Relaxed surfaces of SrCdCa2O4 (R-3m)

Miller indices refer to the conventional cell with roughly a = 3.4 Å, c = 33.5 Å. A slab's termination, or an adsorbate's site, needn't be the most stable one. Unless it was free, the lattice is the bulk crystal's, which may come from another functional.

A (01-18) slab (6 Ca, 3 Cd, 12 O and 3 Sr atoms), relaxed in r2SCAN:
24
Lattice="3.4505 0 0 0 13.6811 0 0 0 20.4373" pbc="T T F"
Sr 1.725 4.998 7.635
O 0 3.109 7.749
Ca 1.725 1.409 7.84
O 0 6.835 7.782
Ca 1.725 8.516 7.835
O 0 10.19 7.883
O 0 13.439 7.914
Cd 1.725 11.801 7.963
O 1.725 8.405 10.122
Sr 0 3.238 10.219
O 1.725 5.083 10.187
Ca 0 6.761 10.164
Cd 0 10.079 10.219
O 1.725 1.394 10.25
O 1.725 11.753 10.315
Ca 0 13.397 10.273
O 0 6.719 12.524
Cd 1.725 8.357 12.474
Ca 1.725 5.068 12.598
O 0 9.968 12.554
Ca 1.725 11.642 12.602
O 0 3.368 12.688
O 0 13.323 12.655
Sr 1.725 1.479 12.802

A (01-18) slab with F added as an adsorbate (12 Ca, 6 Cd, 1 F, 24 O and 6 Sr atoms, net moment 0.9 μB), relaxed in r2SCAN with the first 32 atoms held:
49
Lattice="6.9009 0 0 0 13.6811 0 0 0 20.4373" pbc="T T F"
Sr 1.725 4.998 6.385
Sr 5.176 4.998 6.385
O 0 3.109 6.499
O 3.45 3.109 6.499
O 0 6.835 6.532
O 3.45 6.835 6.532
Ca 1.725 1.409 6.59
Ca 5.176 1.409 6.59
Ca 1.725 8.516 6.585
Ca 5.176 8.516 6.585
O 0 10.19 6.633
O 3.45 10.19 6.633
Cd 1.725 11.801 6.713
Cd 5.176 11.801 6.713
O 0 13.439 6.664
O 3.45 13.439 6.664
O 1.725 5.083 8.937
O 5.176 5.083 8.937
Ca 0 6.761 8.914
Ca 3.45 6.761 8.914
O 1.725 8.405 8.872
O 5.176 8.405 8.872
O 1.725 1.394 9
O 5.176 1.394 9
Sr 0 3.238 8.969
Sr 3.45 3.238 8.969
Cd 0 10.079 8.969
Cd 3.45 10.079 8.969
Ca 0 13.397 9.023
Ca 3.45 13.397 9.023
O 1.725 11.753 9.065
O 5.176 11.753 9.065
Cd 1.726 8.386 11.227
Cd 5.176 8.362 11.24
O 3.455 6.747 11.273
O 6.897 6.747 11.273
O 3.457 9.954 11.3
O 6.897 9.954 11.3
Ca 5.18 11.652 11.35
O 3.559 13.339 11.278
O 6.795 13.34 11.281
O 3.455 3.402 11.449
O 6.899 3.402 11.45
Ca 1.726 5.042 11.361
Ca 5.176 5.066 11.363
Sr 5.18 1.506 11.56
Ca 1.723 11.76 11.58
Sr 1.724 1.379 11.759
F 1.751 13.211 13.302

A (01-18) slab with F added as an adsorbate (12 Ca, 6 Cd, 1 F, 24 O and 6 Sr atoms, net moment 1 μB), relaxed in r2SCAN with the first 32 atoms held:
49
Lattice="6.9009 0 0 0 13.6811 0 0 0 20.4373" pbc="T T F"
Sr 1.725 4.998 6.385
Sr 5.176 4.998 6.385
O 0 3.109 6.499
O 3.45 3.109 6.499
O 0 6.835 6.532
O 3.45 6.835 6.532
Ca 1.725 1.409 6.59
Ca 5.176 1.409 6.59
Ca 1.725 8.516 6.585
Ca 5.176 8.516 6.585
O 0 10.19 6.633
O 3.45 10.19 6.633
Cd 1.725 11.801 6.713
Cd 5.176 11.801 6.713
O 0 13.439 6.664
O 3.45 13.439 6.664
O 1.725 5.083 8.937
O 5.176 5.083 8.937
Ca 0 6.761 8.914
Ca 3.45 6.761 8.914
O 1.725 8.405 8.872
O 5.176 8.405 8.872
O 1.725 1.394 9
O 5.176 1.394 9
Sr 0 3.238 8.969
Sr 3.45 3.238 8.969
Cd 0 10.079 8.969
Cd 3.45 10.079 8.969
Ca 0 13.397 9.023
Ca 3.45 13.397 9.023
O 1.725 11.753 9.065
O 5.176 11.753 9.065
Cd 1.786 8.306 11.245
Cd 5.114 8.306 11.242
O 0.002 9.866 11.154
O 3.447 6.696 11.27
O 6.897 6.753 11.274
O 3.451 9.925 11.304
O 0.003 13.452 11.298
O 0.001 3.407 11.435
O 3.451 3.4 11.428
Ca 1.72 5.047 11.357
Ca 5.178 5.048 11.357
O 3.454 13.332 11.436
Ca 1.684 11.704 11.513
Ca 5.223 11.702 11.513
Sr 1.729 1.489 11.556
Sr 5.179 1.489 11.556
F 0.005 11.237 13.024

A (01-18) slab with F added as an adsorbate (12 Ca, 6 Cd, 1 F, 24 O and 6 Sr atoms, net moment 1 μB), relaxed in r2SCAN with the first 32 atoms held:
49
Lattice="6.9009 0 0 0 13.6811 0 0 0 20.4373" pbc="T T F"
Sr 1.725 4.998 6.385
Sr 5.176 4.998 6.385
O 0 3.109 6.499
O 3.45 3.109 6.499
O 0 6.835 6.532
O 3.45 6.835 6.532
Ca 1.725 1.409 6.59
Ca 5.176 1.409 6.59
Ca 1.725 8.516 6.585
Ca 5.176 8.516 6.585
O 0 10.19 6.633
O 3.45 10.19 6.633
Cd 1.725 11.801 6.713
Cd 5.176 11.801 6.713
O 0 13.439 6.664
O 3.45 13.439 6.664
O 1.725 5.083 8.937
O 5.176 5.083 8.937
Ca 0 6.761 8.914
Ca 3.45 6.761 8.914
O 1.725 8.405 8.872
O 5.176 8.405 8.872
O 1.725 1.394 9
O 5.176 1.394 9
Sr 0 3.238 8.969
Sr 3.45 3.238 8.969
Cd 0 10.079 8.969
Cd 3.45 10.079 8.969
Ca 0 13.397 9.023
Ca 3.45 13.397 9.023
O 1.725 11.753 9.065
O 5.176 11.753 9.065
O 3.548 9.969 11.139
Cd 5.182 8.314 11.225
O 6.797 9.964 11.155
O 0.008 6.728 11.283
O 3.446 6.736 11.283
O 3.453 3.379 11.43
O 6.899 3.378 11.43
Ca 1.726 5.074 11.354
Ca 5.177 5.06 11.364
Cd 1.717 8.395 11.43
Ca 5.181 11.693 11.38
O 3.461 13.336 11.403
O 6.891 13.335 11.403
Ca 1.722 11.588 11.517
Sr 1.726 1.462 11.56
Sr 5.176 1.488 11.569
F 1.772 9.983 13.068

A (01-18) slab with F added as an adsorbate (12 Ca, 6 Cd, 1 F, 24 O and 6 Sr atoms, net moment 0.9 μB), relaxed in r2SCAN with the first 32 atoms held:
49
Lattice="6.9009 0 0 0 13.6811 0 0 0 20.4373" pbc="T T F"
Sr 1.725 4.998 6.385
Sr 5.176 4.998 6.385
O 0 3.109 6.499
O 3.45 3.109 6.499
O 0 6.835 6.532
O 3.45 6.835 6.532
Ca 1.725 1.409 6.59
Ca 5.176 1.409 6.59
Ca 1.725 8.516 6.585
Ca 5.176 8.516 6.585
O 0 10.19 6.633
O 3.45 10.19 6.633
Cd 1.725 11.801 6.713
Cd 5.176 11.801 6.713
O 0 13.439 6.664
O 3.45 13.439 6.664
O 1.725 5.083 8.937
O 5.176 5.083 8.937
Ca 0 6.761 8.914
Ca 3.45 6.761 8.914
O 1.725 8.405 8.872
O 5.176 8.405 8.872
O 1.725 1.394 9
O 5.176 1.394 9
Sr 0 3.238 8.969
Sr 3.45 3.238 8.969
Cd 0 10.079 8.969
Cd 3.45 10.079 8.969
Ca 0 13.397 9.023
Ca 3.45 13.397 9.023
O 1.725 11.753 9.065
O 5.176 11.753 9.065
Cd 1.726 8.361 11.231
Cd 5.175 8.361 11.231
O 3.451 3.507 11.338
O 0 6.759 11.27
O 3.45 6.764 11.272
O 0 9.938 11.294
O 3.451 9.937 11.295
O 3.451 13.197 11.295
Ca 1.716 5.072 11.357
Ca 5.185 5.072 11.356
Ca 1.716 11.652 11.365
Ca 5.185 11.651 11.366
O 0.001 13.285 11.428
O 0.001 3.421 11.459
Sr 1.777 1.48 11.767
Sr 5.122 1.479 11.768
F 3.448 1.464 13.425

A (01-18) slab with F added as an adsorbate (12 Ca, 6 Cd, 1 F, 24 O and 6 Sr atoms, net moment 1 μB), relaxed in HSE06+D4 with the first 32 atoms held:
49
Lattice="6.9009 0 0 0 13.6811 0 0 0 20.4373" pbc="T T F"
Sr 1.725 4.998 6.385
Sr 5.176 4.998 6.385
O 0 3.109 6.499
O 3.45 3.109 6.499
O 0 6.835 6.532
O 3.45 6.835 6.532
Ca 1.725 1.409 6.59
Ca 5.176 1.409 6.59
Ca 1.725 8.516 6.585
Ca 5.176 8.516 6.585
O 0 10.19 6.633
O 3.45 10.19 6.633
Cd 1.725 11.801 6.713
Cd 5.176 11.801 6.713
O 0 13.439 6.664
O 3.45 13.439 6.664
O 1.725 5.083 8.937
O 5.176 5.083 8.937
Ca 0 6.761 8.914
Ca 3.45 6.761 8.914
O 1.725 8.405 8.872
O 5.176 8.405 8.872
O 1.725 1.394 9
O 5.176 1.394 9
Sr 0 3.238 8.969
Sr 3.45 3.238 8.969
Cd 0 10.079 8.969
Cd 3.45 10.079 8.969
Ca 0 13.397 9.023
Ca 3.45 13.397 9.023
O 1.725 11.753 9.065
O 5.176 11.753 9.065
Cd 1.734 8.394 11.201
Cd 5.167 8.394 11.202
O 3.45 3.502 11.344
O 3.45 6.717 11.258
O 0 6.751 11.259
O 0 9.956 11.277
O 3.45 9.952 11.283
Ca 1.731 11.647 11.337
Ca 5.17 11.647 11.337
O 3.45 13.256 11.329
O 0 3.443 11.425
Ca 1.648 5.155 11.351
Ca 5.252 5.155 11.351
O 0 13.304 11.427
Sr 1.73 1.408 11.673
Sr 5.17 1.408 11.673
F 3.451 2.067 13.195

A (01-18) slab (12 Ca, 6 Cd, 24 O and 6 Sr atoms), relaxed in HSE06+D4 with the first 32 atoms held:
48
Lattice="6.9009 0 0 0 13.6811 0 0 0 20.4373" pbc="T T F"
Sr 1.725 4.998 6.385
Sr 5.176 4.998 6.385
O 0 3.109 6.499
O 3.45 3.109 6.499
O 0 6.835 6.532
O 3.45 6.835 6.532
Ca 1.725 1.409 6.59
Ca 5.176 1.409 6.59
Ca 1.725 8.516 6.585
Ca 5.176 8.516 6.585
O 0 10.19 6.633
O 3.45 10.19 6.633
Cd 1.725 11.801 6.713
Cd 5.176 11.801 6.713
O 0 13.439 6.664
O 3.45 13.439 6.664
O 1.725 5.083 8.937
O 5.176 5.083 8.937
Ca 0 6.761 8.914
Ca 3.45 6.761 8.914
O 1.725 8.405 8.872
O 5.176 8.405 8.872
O 1.725 1.394 9
O 5.176 1.394 9
Sr 0 3.238 8.969
Sr 3.45 3.238 8.969
Cd 0 10.079 8.969
Cd 3.45 10.079 8.969
Ca 0 13.397 9.023
Ca 3.45 13.397 9.023
O 1.725 11.753 9.065
O 5.176 11.753 9.065
Cd 1.725 8.36 11.204
Cd 5.176 8.36 11.204
Ca 1.725 5.067 11.326
Ca 5.176 5.067 11.326
O 0 6.725 11.259
O 3.45 6.725 11.259
O 0 9.972 11.283
O 3.45 9.972 11.283
Ca 1.725 11.647 11.335
Ca 5.176 11.647 11.335
O 0 3.365 11.419
O 3.45 3.365 11.419
O 0 13.329 11.394
O 3.45 13.329 11.394
Sr 1.725 1.479 11.528
Sr 5.176 1.479 11.528
